Relaxed surfaces of Co2Ir3 (R-3m)

Miller indices refer to the conventional cell with roughly a = 2.7 Å, c = 31.8 Å. A slab's termination, or an adsorbate's site, needn't be the most stable one. Unless it was free, the lattice is the bulk crystal's, which may come from another functional.

A (0001) slab (Co2Ir3), relaxed in RPBE:
5
Lattice="2.6958 0 0 -1.3479 2.3346 0 0 0 22.7521" pbc="T T F"
Ir 0 0 7.187
Co 1.348 0.778 9.244
Ir 0 1.556 11.375
Co 0 0 13.507
Ir 1.348 0.778 15.568

A (0001) slab with H added as an adsorbate (Co14HIr21, net moment 0.4 μB), relaxed in RPBE with the first 21 atoms held:
36
Lattice="-1.3479 7.0038 0 -6.7394 2.3346 0 0 0 22.7521" pbc="T T F"
Ir 0 0 5.937
Ir -4.044 2.335 5.937
Ir -1.348 2.335 5.937
Ir -5.392 4.669 5.937
Ir -2.696 4.669 5.937
Ir -6.739 7.004 5.937
Ir -4.044 7.004 5.937
Co -1.348 0.778 7.994
Co -5.392 3.113 7.994
Co -2.696 3.113 7.994
Co -6.739 5.447 7.994
Co -4.044 5.447 7.994
Co -1.348 5.447 7.994
Co -5.392 7.782 7.994
Ir -2.696 1.556 10.125
Ir -6.739 3.891 10.125
Ir -4.044 3.891 10.125
Ir -1.348 3.891 10.125
Ir -5.392 6.226 10.125
Ir -2.696 6.226 10.125
Ir -6.739 8.56 10.125
Co -6.736 2.333 12.24
Co -5.392 4.669 12.244
Co -2.697 4.673 12.24
Co -6.743 7.001 12.24
Co -4.035 2.329 12.265
Co -1.357 2.33 12.265
Co -4.043 7.014 12.265
Ir -1.32 0.759 14.346
Ir -5.402 3.12 14.298
Ir -2.693 3.146 14.346
Ir -4.044 5.435 14.298
Ir -1.348 5.447 14.293
Ir -6.728 5.453 14.298
Ir -5.422 7.767 14.346
H -2.696 1.556 15.352

A (0001) slab with H added as an adsorbate (Co14HIr21, net moment 0.4 μB), relaxed in RPBE with the first 21 atoms held:
36
Lattice="-1.3479 7.0038 0 -6.7394 2.3346 0 0 0 22.7521" pbc="T T F"
Ir 0 0 5.937
Ir -4.044 2.335 5.937
Ir -1.348 2.335 5.937
Ir -5.392 4.669 5.937
Ir -2.696 4.669 5.937
Ir -6.739 7.004 5.937
Ir -4.044 7.004 5.937
Co -1.348 0.778 7.994
Co -5.392 3.113 7.994
Co -2.696 3.113 7.994
Co -6.739 5.447 7.994
Co -4.044 5.447 7.994
Co -1.348 5.447 7.994
Co -5.392 7.782 7.994
Ir -2.696 1.556 10.125
Ir -6.739 3.891 10.125
Ir -4.044 3.891 10.125
Ir -1.348 3.891 10.125
Ir -5.392 6.226 10.125
Ir -2.696 6.226 10.125
Ir -6.739 8.56 10.125
Co -4.052 2.331 12.248
Co -1.34 2.329 12.248
Co -5.395 4.665 12.248
Co -2.695 4.678 12.248
Co -6.741 7.009 12.248
Co -4.038 7.003 12.248
Co 0 0 12.277
Ir -2.696 3.113 14.293
Ir -4.054 5.441 14.295
Ir -6.74 5.46 14.295
Ir -5.381 7.776 14.295
Ir -1.377 0.799 14.355
Ir -5.359 3.128 14.355
Ir -1.351 5.411 14.355
H 0 0 15.356

A (0001) slab with H added as an adsorbate (Co14HIr21, net moment 0.2 μB), relaxed in RPBE with the first 21 atoms held:
36
Lattice="-1.3479 7.0038 0 -6.7394 2.3346 0 0 0 22.7521" pbc="T T F"
Ir 0 0 5.937
Ir -4.044 2.335 5.937
Ir -1.348 2.335 5.937
Ir -5.392 4.669 5.937
Ir -2.696 4.669 5.937
Ir -6.739 7.004 5.937
Ir -4.044 7.004 5.937
Co -1.348 0.778 7.994
Co -5.392 3.113 7.994
Co -2.696 3.113 7.994
Co -6.739 5.447 7.994
Co -4.044 5.447 7.994
Co -1.348 5.447 7.994
Co -5.392 7.782 7.994
Ir -2.696 1.556 10.125
Ir -6.739 3.891 10.125
Ir -4.044 3.891 10.125
Ir -1.348 3.891 10.125
Ir -5.392 6.226 10.125
Ir -2.696 6.226 10.125
Ir -6.739 8.56 10.125
Co -4.04 2.335 12.241
Co -2.702 4.658 12.244
Co -6.735 7.009 12.241
Co -4.047 7.007 12.245
Co -6.731 2.342 12.256
Co -1.341 2.335 12.257
Co -5.406 4.658 12.276
Ir -1.373 0.765 14.293
Ir -2.699 3.111 14.302
Ir -1.349 5.435 14.293
Ir -4.028 5.452 14.295
Ir -5.398 7.79 14.294
Ir -5.384 3.084 14.377
Ir -6.757 5.471 14.373
H -6.075 4.274 15.51
